Relaxed structures from a DFT study of Ti at the (11-21)[1-100] symmetric tilt grain boundary in hcp Ru

They can include metastable forms and reference structures, such as a clean host or a free molecule. Learned potentials proposed many of the starting structures, and made any amorphous part.

A slab (Ru159Ti, net moment 4.2 μB), relaxed in r2SCAN with the first 28 atoms held:
160
Lattice="9.3673 0 0 -4.6836 8.9433 0 0 0 37.85" pbc="T T F"
Ru 1.324 0.808 16.659
Ru 6.008 0.808 16.659
Ru -1.018 5.279 16.659
Ru 3.666 5.279 16.659
Ru -0.171 2.824 17.26
Ru 4.512 2.824 17.26
Ru -2.513 7.295 17.26
Ru 2.17 7.295 17.26
Ru 3.639 0.375 17.881
Ru 8.323 0.375 17.881
Ru 1.298 4.847 17.881
Ru 5.981 4.847 17.881
Ru 2.342 2.521 18.608
Ru 7.025 2.521 18.608
Ru 0 6.993 18.608
Ru 4.683 6.993 18.608
Ru 1.017 0.392 19.326
Ru 5.701 0.392 19.326
Ru -1.324 4.863 19.326
Ru 3.359 4.863 19.326
Ru 0.151 2.844 19.934
Ru 4.834 2.844 19.934
Ru -2.191 7.316 19.934
Ru 2.492 7.316 19.934
Ru 3.34 0.829 20.549
Ru 8.024 0.829 20.549
Ru 0.998 5.301 20.549
Ru 5.682 5.301 20.549
Ru 1.373 4.045 6.485
Ru 6.044 4.112 6.453
Ru 3.588 8.425 6.484
Ru -0.964 8.51 6.49
Ru 2.161 1.628 7.04
Ti 6.859 1.731 7.014
Ru -0.183 6.113 7.056
Ru 4.487 6.114 7.075
Ru -0.931 3.698 7.628
Ru 3.752 3.694 7.611
Ru -3.286 8.145 7.611
Ru 1.416 8.154 7.566
Ru -0.182 1.19 8.233
Ru 4.471 1.209 8.218
Ru -2.514 5.67 8.238
Ru 2.164 5.682 8.226
Ru 6.047 3.248 8.903
Ru 1.346 3.251 8.919
Ru -0.997 7.718 8.928
Ru 3.704 7.731 8.943
Ru 2.138 0.805 9.539
Ru 6.841 0.804 9.553
Ru -0.198 5.295 9.559
Ru 4.481 5.292 9.554
Ru -0.973 2.835 10.185
Ru 3.708 2.842 10.195
Ru -3.32 7.306 10.2
Ru 1.36 7.314 10.21
Ru -0.191 0.413 10.837
Ru 4.482 0.407 10.829
Ru -2.533 4.877 10.844
Ru 2.145 4.875 10.841
Ru 1.367 2.435 11.499
Ru 6.044 2.433 11.491
Ru -0.977 6.905 11.499
Ru 3.707 6.908 11.503
Ru -0.194 4.463 12.129
Ru 4.49 4.467 12.13
Ru -2.537 8.938 12.135
Ru 2.145 8.939 12.134
Ru -0.979 2.03 12.766
Ru 3.705 2.031 12.761
Ru -3.324 6.503 12.772
Ru 1.359 6.501 12.766
Ru 2.147 4.063 13.412
Ru 6.83 4.061 13.413
Ru -0.196 8.535 13.413
Ru 4.491 8.535 13.415
Ru 1.365 1.62 14.067
Ru 6.046 1.621 14.066
Ru -0.977 6.089 14.065
Ru 3.705 6.09 14.065
Ru -0.199 3.65 14.715
Ru 4.485 3.651 14.714
Ru -2.541 8.121 14.717
Ru 2.141 8.124 14.709
Ru 3.701 1.198 15.354
Ru 8.384 1.2 15.353
Ru 1.36 5.671 15.354
Ru 6.042 5.669 15.355
Ru 2.179 3.225 15.996
Ru 6.861 3.225 15.994
Ru -0.165 7.698 15.993
Ru 4.519 7.699 15.994
Ru 2.49 3.248 21.213
Ru 7.173 3.247 21.212
Ru 0.148 7.719 21.213
Ru 4.832 7.719 21.213
Ru 0.962 1.221 21.85
Ru 5.645 1.222 21.85
Ru -1.38 5.693 21.85
Ru 3.304 5.693 21.85
Ru 0.177 3.672 22.487
Ru 4.861 3.672 22.487
Ru -2.165 8.143 22.487
Ru 2.519 8.143 22.487
Ru 3.298 1.64 23.141
Ru 7.982 1.64 23.141
Ru 0.956 6.111 23.141
Ru 5.64 6.111 23.141
Ru 2.517 4.081 23.789
Ru 7.201 4.081 23.789
Ru 0.176 8.552 23.789
Ru 4.859 8.552 23.789
Ru 0.957 2.053 24.435
Ru 5.641 2.053 24.435
Ru -1.385 6.524 24.435
Ru 3.299 6.524 24.435
Ru 2.515 0.02 25.076
Ru 7.198 0.02 25.076
Ru 0.173 4.492 25.076
Ru 4.857 4.492 25.076
Ru 3.3 2.456 25.716
Ru 7.984 2.456 25.716
Ru 0.958 6.927 25.716
Ru 5.642 6.927 25.716
Ru 0.176 0.423 26.351
Ru 4.86 0.423 26.351
Ru -2.165 4.894 26.351
Ru 2.518 4.894 26.351
Ru 0.955 2.869 27.009
Ru 5.639 2.869 27.009
Ru -1.387 7.341 27.009
Ru 3.297 7.341 27.009
Ru 2.52 0.831 27.649
Ru 7.203 0.831 27.649
Ru 0.178 5.302 27.649
Ru 4.861 5.302 27.65
Ru -1.389 3.279 28.304
Ru 3.295 3.279 28.304
Ru -3.731 7.751 28.304
Ru 0.953 7.751 28.304
Ru 0.164 1.25 28.927
Ru 4.847 1.25 28.927
Ru -2.178 5.721 28.927
Ru 2.505 5.721 28.927
Ru 0.974 3.681 29.625
Ru 5.658 3.681 29.625
Ru -1.368 8.153 29.625
Ru 3.316 8.153 29.625
Ru 2.541 1.672 30.236
Ru 7.225 1.672 30.236
Ru 0.199 6.144 30.236
Ru 4.883 6.144 30.236
Ru -1.375 4.098 30.796
Ru 3.309 4.098 30.796
Ru -3.717 8.57 30.796
Ru 0.967 8.57 30.795
Ru 0.185 2.038 31.352
Ru 4.869 2.038 31.352
Ru -2.157 6.509 31.352
Ru 2.527 6.509 31.352

A slab (Ru159Ti, net moment 0.8 μB), relaxed in r2SCAN with the first 28 atoms held:
160
Lattice="9.3673 0 0 -4.6836 8.9433 0 0 0 37.85" pbc="T T F"
Ru 1.324 0.808 16.659
Ru 6.008 0.808 16.659
Ru -1.018 5.279 16.659
Ru 3.666 5.279 16.659
Ru -0.171 2.824 17.26
Ru 4.512 2.824 17.26
Ru -2.513 7.295 17.26
Ru 2.17 7.295 17.26
Ru 3.639 0.375 17.881
Ru 8.323 0.375 17.881
Ru 1.298 4.847 17.881
Ru 5.981 4.847 17.881
Ru 2.342 2.521 18.608
Ru 7.025 2.521 18.608
Ru 0 6.993 18.608
Ru 4.683 6.993 18.608
Ru 1.017 0.392 19.326
Ru 5.701 0.392 19.326
Ru -1.324 4.863 19.326
Ru 3.359 4.863 19.326
Ru 0.151 2.844 19.934
Ru 4.834 2.844 19.934
Ru -2.191 7.316 19.934
Ru 2.492 7.316 19.934
Ru 3.34 0.829 20.549
Ru 8.024 0.829 20.549
Ru 0.998 5.301 20.549
Ru 5.682 5.301 20.549
Ru 1.371 4.048 6.491
Ru 6.055 4.048 6.492
Ru -0.971 8.52 6.491
Ru 3.713 8.52 6.491
Ru 2.156 1.631 7.057
Ru 6.84 1.631 7.057
Ru -0.186 6.103 7.057
Ru 4.498 6.103 7.057
Ru -0.954 3.68 7.615
Ru 3.73 3.68 7.615
Ru -3.296 8.151 7.615
Ru 1.388 8.151 7.615
Ru -0.177 1.22 8.223
Ru 4.507 1.22 8.223
Ru -2.519 5.691 8.223
Ru 2.165 5.691 8.223
Ru 1.351 3.26 8.921
Ru 6.035 3.26 8.921
Ru -0.991 7.732 8.921
Ru 3.693 7.732 8.921
Ru 2.139 0.818 9.547
Ru 6.823 0.818 9.547
Ru -0.203 5.289 9.547
Ru 4.481 5.289 9.547
Ru -0.976 2.84 10.2
Ru 3.707 2.84 10.2
Ru -3.318 7.312 10.2
Ru 1.366 7.311 10.2
Ru -0.197 0.406 10.841
Ru 4.487 0.406 10.841
Ru -2.539 4.878 10.841
Ru 2.145 4.878 10.841
Ru 1.364 2.434 11.499
Ru 6.047 2.434 11.499
Ru -0.978 6.906 11.499
Ru 3.706 6.906 11.499
Ru -0.194 4.467 12.131
Ru 4.49 4.467 12.131
Ru -2.536 8.939 12.131
Ru 2.148 8.939 12.131
Ru -0.981 2.031 12.766
Ru 3.703 2.031 12.766
Ru -3.322 6.503 12.767
Ru 1.361 6.503 12.767
Ru 2.146 4.063 13.412
Ru 6.83 4.063 13.412
Ru -0.196 8.534 13.412
Ru 4.488 8.534 13.412
Ru 1.364 1.619 14.066
Ru 6.048 1.619 14.065
Ru -0.978 6.091 14.065
Ru 3.706 6.091 14.066
Ru -0.199 3.651 14.716
Ru 4.484 3.651 14.716
Ru -2.541 8.122 14.716
Ru 2.143 8.122 14.716
Ru 3.701 1.198 15.354
Ru 8.385 1.198 15.355
Ru 1.359 5.67 15.355
Ru 6.043 5.67 15.354
Ru 2.177 3.227 15.995
Ru 6.861 3.226 15.995
Ru -0.165 7.698 15.995
Ru 4.519 7.698 15.995
Ru 2.489 3.248 21.212
Ru 7.174 3.248 21.212
Ru 0.148 7.72 21.212
Ru 4.831 7.718 21.209
Ru 5.646 1.221 21.849
Ru 3.304 5.694 21.85
Ru 0.96 1.222 21.851
Ru -1.381 5.694 21.85
Ru 0.177 3.672 22.488
Ru 4.861 3.67 22.485
Ru -2.165 8.145 22.488
Ru 2.521 8.145 22.488
Ru 3.299 1.641 23.142
Ru 7.982 1.641 23.143
Ru 0.958 6.111 23.141
Ru 5.639 6.113 23.141
Ru 2.518 4.082 23.79
Ru 7.2 4.081 23.789
Ru 0.175 8.552 23.787
Ru 4.86 8.557 23.796
Ru 0.96 2.054 24.433
Ru 5.639 2.053 24.433
Ru -1.384 6.524 24.435
Ru 3.3 6.523 24.438
Ru 2.515 0.021 25.076
Ru 7.194 0.019 25.073
Ru 0.171 4.491 25.074
Ru 4.855 4.493 25.075
Ru 3.299 2.455 25.72
Ru 7.983 2.454 25.715
Ru 0.958 6.929 25.713
Ru 5.646 6.926 25.714
Ru 0.176 0.419 26.343
Ru 4.863 0.422 26.347
Ru -2.164 4.89 26.353
Ru 2.517 4.898 26.354
Ru 0.955 2.873 27.01
Ru 5.637 2.869 27.006
Ru -1.383 7.328 27.012
Ru 3.297 7.343 27.008
Ru 4.858 5.302 27.648
Ru 2.52 0.836 27.664
Ru 7.198 0.829 27.651
Ru 0.177 5.311 27.653
Ru -1.384 3.272 28.305
Ru 3.294 3.287 28.302
Ru 0.953 7.745 28.308
Ru -3.735 7.753 28.301
Ru 0.157 1.249 28.907
Ru 4.821 1.24 28.918
Ru -2.177 5.724 28.92
Ru 2.506 5.731 28.929
Ru 0.964 3.655 29.649
Ru 5.646 3.694 29.619
Ru -1.354 8.136 29.625
Ru 3.329 8.161 29.645
Ru 2.584 1.682 30.231
Ru 7.196 1.676 30.209
Ru 0.208 6.125 30.246
Ru 4.887 6.128 30.239
Ru -1.37 4.11 30.772
Ru 3.301 4.105 30.793
Ru -3.676 8.535 30.782
Ru 0.966 8.56 30.801
Ti 0.011 1.876 31.365
Ru 4.876 2.045 31.359
Ru -2.156 6.502 31.363
Ru 2.531 6.518 31.366

A slab (Ru159Ti, net moment 0.9 μB), relaxed in r2SCAN with the first 28 atoms held:
160
Lattice="9.3673 0 0 -4.6836 8.9433 0 0 0 37.85" pbc="T T F"
Ru 1.324 0.808 16.659
Ru 6.008 0.808 16.659
Ru -1.018 5.279 16.659
Ru 3.666 5.279 16.659
Ru -0.171 2.824 17.26
Ru 4.512 2.824 17.26
Ru -2.513 7.295 17.26
Ru 2.17 7.295 17.26
Ru 3.639 0.375 17.881
Ru 8.323 0.375 17.881
Ru 1.298 4.847 17.881
Ru 5.981 4.847 17.881
Ru 2.342 2.521 18.608
Ru 7.025 2.521 18.608
Ru 0 6.993 18.608
Ru 4.683 6.993 18.608
Ru 1.017 0.392 19.326
Ru 5.701 0.392 19.326
Ru -1.324 4.863 19.326
Ru 3.359 4.863 19.326
Ru 0.151 2.844 19.934
Ru 4.834 2.844 19.934
Ru -2.191 7.316 19.934
Ru 2.492 7.316 19.934
Ru 3.34 0.829 20.549
Ru 8.024 0.829 20.549
Ru 0.998 5.301 20.549
Ru 5.682 5.301 20.549
Ru 1.372 4.048 6.491
Ru 6.055 4.048 6.491
Ru -0.97 8.52 6.491
Ru 3.713 8.52 6.492
Ru 2.156 1.632 7.057
Ru 6.84 1.632 7.057
Ru -0.186 6.103 7.057
Ru 4.498 6.104 7.057
Ru -0.954 3.68 7.615
Ru 3.73 3.68 7.615
Ru -3.296 8.152 7.615
Ru 1.388 8.152 7.615
Ru -0.177 1.22 8.223
Ru 4.506 1.22 8.223
Ru -2.519 5.692 8.223
Ru 2.165 5.691 8.223
Ru 1.351 3.26 8.921
Ru 6.035 3.26 8.921
Ru -0.991 7.732 8.921
Ru 3.693 7.732 8.921
Ru 2.14 0.818 9.547
Ru 6.823 0.818 9.547
Ru -0.202 5.29 9.547
Ru 4.481 5.29 9.547
Ru -0.976 2.84 10.2
Ru 3.707 2.84 10.2
Ru -3.318 7.312 10.2
Ru 1.366 7.312 10.2
Ru -0.197 0.406 10.841
Ru 4.487 0.406 10.841
Ru -2.538 4.878 10.841
Ru 2.145 4.878 10.841
Ru 1.364 2.434 11.499
Ru 6.047 2.434 11.499
Ru -0.978 6.906 11.499
Ru 3.706 6.906 11.499
Ru -0.194 4.467 12.131
Ru 4.49 4.467 12.131
Ru -2.536 8.939 12.131
Ru 2.148 8.939 12.131
Ru -0.981 2.031 12.766
Ru 3.703 2.031 12.766
Ru -3.322 6.503 12.766
Ru 1.361 6.503 12.766
Ru 2.146 4.063 13.412
Ru 6.83 4.063 13.412
Ru -0.196 8.534 13.412
Ru 4.488 8.534 13.412
Ru 1.364 1.62 14.065
Ru 6.048 1.62 14.066
Ru -0.978 6.091 14.065
Ru 3.706 6.091 14.066
Ru -0.199 3.651 14.716
Ru 4.485 3.651 14.716
Ru -2.541 8.122 14.716
Ru 2.143 8.122 14.716
Ru 3.701 1.198 15.355
Ru 8.385 1.198 15.355
Ru 1.359 5.67 15.355
Ru 6.043 5.67 15.354
Ru 2.178 3.226 15.995
Ru 6.861 3.227 15.995
Ru -0.164 7.698 15.995
Ru 4.519 7.698 15.995
Ru 2.49 3.247 21.213
Ru 7.174 3.247 21.212
Ru 0.148 7.72 21.213
Ru 4.832 7.72 21.212
Ru -1.38 5.694 21.85
Ru 3.303 5.693 21.85
Ru 0.962 1.222 21.852
Ru 5.646 1.222 21.851
Ru 0.177 3.671 22.488
Ru 4.861 3.673 22.488
Ru -2.163 8.145 22.491
Ru 2.519 8.143 22.486
Ru 3.3 1.641 23.14
Ru 7.982 1.64 23.141
Ru 0.957 6.111 23.143
Ru 5.641 6.111 23.143
Ru 2.517 4.08 23.79
Ru 7.2 4.081 23.788
Ru 0.175 8.553 23.789
Ru 4.858 8.553 23.787
Ru 0.958 2.054 24.437
Ru 5.641 2.052 24.436
Ru -1.383 6.521 24.433
Ru 3.299 6.526 24.43
Ru 2.517 0.019 25.073
Ru 7.197 0.021 25.073
Ru 0.174 4.49 25.081
Ru 4.855 4.494 25.074
Ru 3.304 2.455 25.719
Ru 7.984 2.459 25.714
Ru 0.956 6.923 25.722
Ru 5.642 6.929 25.713
Ru 0.171 0.424 26.353
Ru 4.864 0.427 26.355
Ru -2.163 4.891 26.353
Ru 2.514 4.9 26.35
Ru 0.96 2.866 27.022
Ru 5.641 2.874 27.004
Ru -1.386 7.337 27.006
Ru 3.292 7.337 27.009
Ru 2.504 0.832 27.638
Ru 7.207 0.825 27.657
Ru 0.178 5.302 27.657
Ru 4.859 5.319 27.651
Ru -1.379 3.277 28.304
Ru 3.287 3.277 28.31
Ru -3.728 7.747 28.297
Ru 0.95 7.752 28.314
Ru 0.178 1.24 28.91
Ru 4.864 1.26 28.927
Ru -2.184 5.705 28.92
Ru 2.502 5.7 28.935
Ru 5.663 3.684 29.599
Ru -1.385 8.145 29.607
Ru 3.3 8.145 29.606
Ru 0.973 3.67 29.658
Ru 7.229 1.663 30.234
Ru 4.882 6.149 30.228
Ru 0.199 6.147 30.252
Ti 2.628 1.629 30.35
Ru -1.383 4.12 30.789
Ru 3.37 4.087 30.808
Ru -3.754 8.551 30.811
Ru 0.929 8.591 30.801
Ru 0.124 1.929 31.368
Ru 4.898 2.104 31.393
Ru -2.157 6.547 31.353
Ru 2.508 6.518 31.351
